Relaxed structures: Fm-3m Al(100) on Fm-3m NbN(100)

5 cells of Al(100) on 4 of NbN(100), with [031] along [011]; the film is strained by −1.0% and −1.0% in the plane and +1.2% along its normal. The learned potential PET-MAD placed the film on the substrate, for up to three pairs of terminations. DFT then relaxed up to 6 Å on each side of the interface, with the rest of the substrate held and the rest of the film rigid, and the same atoms of each slab alone.

The interface (Al30N24Nb24), relaxed in r2SCAN+rVV10:
78
Lattice="6.2286 0 0 0 6.2286 0 0 0 38.4" pbc="T T F"
N 0.008 0.002 7.295
N 3.122 0.002 7.295
N 0.008 3.116 7.295
N 3.122 3.116 7.295
Nb 1.563 1.558 7.57
Nb 4.677 1.558 7.57
Nb 1.563 4.672 7.57
Nb 4.677 4.672 7.57
Nb 0.001 0.001 9.493
Nb 3.115 0.001 9.493
Nb 0.001 3.116 9.493
Nb 3.115 3.116 9.493
N 1.558 1.559 9.681
N 4.673 1.559 9.681
N 1.558 4.673 9.681
N 4.673 4.673 9.681
N 0 0 11.846
N 3.114 0 11.846
Nb 1.557 1.557 11.846
Nb 4.671 1.557 11.846
N 0 3.114 11.846
N 3.114 3.114 11.846
Nb 1.557 4.671 11.846
Nb 4.671 4.671 11.846
Nb 0.167 0.008 13.986
Nb 2.934 0.007 13.98
N 4.67 1.404 14.002
Nb 3.254 3.1 14.021
Nb 6.081 3.108 14.038
N 1.55 4.534 14.048
N 4.663 4.808 14.005
N 1.552 1.689 14.102
N 6.109 0.017 16.173
Nb 4.657 1.667 16.201
N 0.126 3.098 16.218
N 2.993 3.115 16.202
Nb 4.684 4.556 16.197
N 3.231 6.213 16.151
Nb 1.552 4.806 16.288
Nb 1.567 1.426 16.373
Nb 3.094 0.016 18.338
N 4.658 1.521 18.365
Nb 3.198 3.209 18.358
Nb 6.08 3.151 18.368
N 4.655 4.749 18.368
Nb 0.03 6.133 18.356
N 1.562 4.621 18.456
N 1.532 1.601 18.566
Al 1.615 1.623 20.538
Al 5.408 0.366 21.108
Al 4.108 2.889 21.08
Al 0.372 4.102 21.079
Al 2.896 5.413 21.107
Al 3.483 1.037 23.024
Al 6.021 2.237 23.022
Al 2.236 3.476 23.008
Al 4.75 4.74 23.046
Al 1.036 6.016 23.027
Al 5.36 0.389 25.025
Al 1.636 1.631 25.026
Al 4.139 2.875 25.028
Al 0.394 4.135 25.024
Al 2.88 5.356 25.026
Al 3.504 1.008 27.029
Al 5.996 2.254 27.029
Al 2.259 3.5 27.029
Al 4.75 4.745 27.029
Al 1.013 5.991 27.029
Al 5.37 0.384 29.059
Al 1.633 1.63 29.059
Al 4.124 2.876 29.059
Al 0.387 4.121 29.059
Al 2.879 5.367 29.059
Al 3.502 1.006 31.103
Al 5.994 2.252 31.103
Al 2.256 3.498 31.103
Al 4.748 4.743 31.103
Al 1.011 5.989 31.103

The strained slab of Fm-3m Al(100) alone (Al30), relaxed in r2SCAN+rVV10:
30
Lattice="6.2286 0 0 0 6.2286 0 0 0 24" pbc="T T F"
Al 5.457 0.337 7.061
Al 1.72 1.582 7.061
Al 4.211 2.828 7.061
Al 0.474 4.074 7.061
Al 2.966 5.319 7.061
Al 3.589 0.959 9.063
Al 6.08 2.205 9.063
Al 2.343 3.451 9.063
Al 4.834 4.697 9.063
Al 1.097 5.942 9.063
Al 5.457 0.337 11.041
Al 1.72 1.582 11.041
Al 4.212 2.828 11.041
Al 0.475 4.074 11.041
Al 2.966 5.319 11.041
Al 3.589 0.96 13.016
Al 6.08 2.205 13.016
Al 2.343 3.451 13.016
Al 4.835 4.697 13.016
Al 1.098 5.942 13.016
Al 5.455 0.336 15.045
Al 1.718 1.581 15.045
Al 4.209 2.827 15.045
Al 0.472 4.073 15.045
Al 2.963 5.318 15.045
Al 3.587 0.958 17.089
Al 6.078 2.203 17.089
Al 2.341 3.449 17.089
Al 4.833 4.695 17.089
Al 1.095 5.94 17.089
